Relaxed surfaces of MnNb35N18 (Cm)

Miller indices refer to the conventional cell with roughly a = 15.8 Å, b = 9.1 Å, c = 9.9 Å, beta = 90.0°. A slab's termination, or an adsorbate's site, needn't be the most stable one. Unless it was free, the lattice is the bulk crystal's, which may come from another functional.

A (001) slab (2 Mn, 36 N and 70 Nb atoms, net moment 0.2 μB), relaxed in PBEsol with the first 57 atoms held:
108
Lattice="9.1011 0 0 4.5395 7.8882 0 0 0 34.5601" pbc="T T F"
N 0.046 0.027 12.382
N 4.587 2.653 12.386
N 9.137 5.284 12.381
Nb 3.072 1.777 13.636
Nb 6.111 1.781 13.613
Nb 9.164 1.779 13.621
Nb 4.592 4.408 13.613
Nb 7.623 4.408 13.613
Nb 10.662 4.413 13.609
Nb 9.143 7.04 13.609
Nb 12.171 7.039 13.607
Nb 6.113 7.055 13.621
N 3.039 0.038 14.883
N 6.117 0.032 14.856
N 1.549 2.615 14.883
N 7.634 2.656 14.85
N 3.079 5.286 14.856
N 6.11 5.292 14.85
Mn 1.541 0.891 16.069
Nb 4.573 0.896 16.08
Nb 7.662 0.897 16.074
Nb 3.058 3.517 16.08
Nb 6.116 3.537 16.085
Nb 9.166 3.506 16.099
Nb 4.599 6.193 16.074
Nb 7.611 6.195 16.099
Nb 10.655 6.162 16.085
N 0.118 0.068 17.253
N 4.597 2.658 17.303
N 9.144 5.288 17.307
Nb 6.132 1.79 18.531
Nb 9.182 1.789 18.502
Nb 4.61 4.422 18.531
Nb 7.649 4.423 18.549
Nb 10.677 4.422 18.541
Nb 9.159 7.048 18.541
Nb 12.185 7.047 18.529
Nb 6.13 7.066 18.502
Nb 3.097 1.791 18.551
N 3.102 0.036 19.777
N 6.14 0.042 19.778
N 1.579 2.67 19.777
N 7.656 2.656 19.767
N 3.099 5.301 19.778
N 6.121 5.311 19.767
Nb 1.587 0.918 21.017
Nb 4.62 0.913 21.024
Nb 7.656 0.92 21.015
Nb 3.096 3.549 21.024
Nb 6.129 3.544 21.009
Nb 9.165 3.545 21.012
Nb 4.616 6.177 21.015
Nb 7.644 6.176 21.012
Nb 10.678 6.175 21.014
N 0.075 0.043 22.245
N 4.616 2.669 22.25
N 9.166 5.3 22.244
N 0.041 0.024 7.715
Nb 9.14 1.757 8.683
Nb 7.646 4.421 8.738
Nb 10.634 4.418 8.739
Nb 6.082 7.046 8.683
Nb 9.133 7.013 8.739
Nb 12.183 7.045 8.687
Nb 3.091 1.787 8.758
Nb 6.088 1.785 8.756
Nb 4.584 4.386 8.756
N 3.08 0.025 9.919
N 6.106 0.029 9.923
N 1.558 2.657 9.919
N 7.62 2.655 9.919
N 3.071 5.278 9.923
N 6.102 5.28 9.919
Nb 1.555 0.899 11.143
Nb 6.094 3.524 11.148
Nb 9.137 3.54 11.14
Nb 7.626 6.154 11.14
Nb 10.641 6.153 11.138
Nb 4.589 0.906 11.162
Nb 7.63 0.902 11.15
Nb 3.074 3.526 11.162
Nb 4.587 6.163 11.15
Nb 3.116 1.802 23.5
Nb 6.132 1.803 23.484
Nb 9.189 1.797 23.48
Nb 4.621 4.415 23.484
Nb 7.655 4.427 23.493
Nb 10.68 4.437 23.499
Nb 9.173 7.043 23.499
Nb 6.141 7.067 23.48
Nb 12.216 7.064 23.476
N 6.161 0.042 24.707
N 7.664 2.67 24.709
N 3.109 5.319 24.707
N 6.137 5.311 24.709
N 3.072 0.065 24.752
N 1.588 2.631 24.752
Mn 1.463 0.846 25.685
Nb 4.632 0.931 25.888
Nb 7.707 0.894 25.863
Nb 6.106 3.531 25.921
Nb 3.117 3.55 25.888
Nb 4.619 6.234 25.863
Nb 9.188 3.541 25.963
Nb 7.652 6.198 25.963
Nb 10.652 6.16 25.966
N 4.578 2.647 26.881
N 9.135 5.283 26.907

A (001) slab (2 Mn, 36 N and 70 Nb atoms, net moment 0.4 μB), relaxed in PBEsol with the first 54 atoms held:
108
Lattice="9.1011 0 0 4.5395 7.8882 0 0 0 33.3527" pbc="T T F"
N 0.046 0.027 12.382
N 4.587 2.653 12.386
N 9.137 5.284 12.381
Nb 3.072 1.777 13.636
Nb 6.111 1.781 13.613
Nb 9.164 1.779 13.621
Nb 4.592 4.408 13.613
Nb 7.623 4.408 13.613
Nb 10.662 4.413 13.609
Nb 9.143 7.04 13.609
Nb 12.171 7.039 13.607
Nb 6.113 7.055 13.621
N 3.039 0.038 14.883
N 6.117 0.032 14.856
N 1.549 2.615 14.883
N 7.634 2.656 14.85
N 3.079 5.286 14.856
N 6.11 5.292 14.85
Mn 1.541 0.891 16.069
Nb 4.573 0.896 16.08
Nb 7.662 0.897 16.074
Nb 3.058 3.517 16.08
Nb 6.116 3.537 16.085
Nb 9.166 3.506 16.099
Nb 4.599 6.193 16.074
Nb 7.611 6.195 16.099
Nb 10.655 6.162 16.085
N 0.118 0.068 17.253
N 4.597 2.658 17.303
N 9.144 5.288 17.307
Nb 6.132 1.79 18.531
Nb 9.182 1.789 18.502
Nb 4.61 4.422 18.531
Nb 7.649 4.423 18.549
Nb 10.677 4.422 18.541
Nb 9.159 7.048 18.541
Nb 12.185 7.047 18.529
Nb 6.13 7.066 18.502
Nb 3.097 1.791 18.551
N 3.102 0.036 19.777
N 6.14 0.042 19.778
N 1.579 2.67 19.777
N 7.656 2.656 19.767
N 3.099 5.301 19.778
N 6.121 5.311 19.767
Nb 1.587 0.918 21.017
Nb 4.62 0.913 21.024
Nb 7.656 0.92 21.015
Nb 3.096 3.549 21.024
Nb 6.129 3.544 21.009
Nb 9.165 3.545 21.012
Nb 4.616 6.177 21.015
Nb 7.644 6.176 21.012
Nb 10.678 6.175 21.014
N 0.041 0.024 7.72
N 4.588 2.653 7.72
N 9.135 5.283 7.721
Nb 9.139 1.748 8.697
Nb 3.095 1.79 8.699
Nb 6.081 1.79 8.699
Nb 4.584 4.378 8.699
Nb 7.645 4.421 8.7
Nb 10.632 4.421 8.7
Nb 6.074 7.049 8.697
Nb 9.135 7.01 8.7
Nb 12.189 7.049 8.703
N 3.077 0.024 9.923
N 6.109 0.027 9.928
N 1.555 2.655 9.923
N 7.622 2.652 9.924
N 3.071 5.281 9.928
N 6.101 5.284 9.924
Nb 1.55 0.896 11.138
Nb 7.632 0.899 11.146
Nb 6.094 3.524 11.138
Nb 9.137 3.538 11.14
Nb 4.586 6.167 11.146
Nb 7.624 6.154 11.14
Nb 10.642 6.154 11.14
Nb 4.589 0.906 11.151
Nb 3.074 3.526 11.151
N 0.073 0.042 22.248
N 9.163 5.299 22.246
N 4.618 2.671 22.252
Nb 3.114 1.801 23.491
Nb 6.128 1.799 23.489
Nb 9.182 1.792 23.481
Nb 4.615 4.414 23.489
Nb 7.657 4.428 23.487
Nb 10.678 4.438 23.486
Nb 9.172 7.041 23.486
Nb 6.133 7.064 23.481
Nb 12.205 7.058 23.477
N 6.145 0.046 24.725
N 3.08 0.057 24.737
N 1.585 2.641 24.737
N 7.662 2.671 24.705
N 3.105 5.303 24.725
N 6.136 5.309 24.705
Mn 1.567 0.906 25.706
Nb 4.606 0.933 25.886
Nb 7.695 0.9 25.876
Nb 3.106 3.526 25.886
Nb 6.132 3.546 25.885
Nb 9.19 3.51 25.908
Nb 4.618 6.221 25.876
Nb 7.626 6.215 25.908
Nb 10.642 6.154 25.887
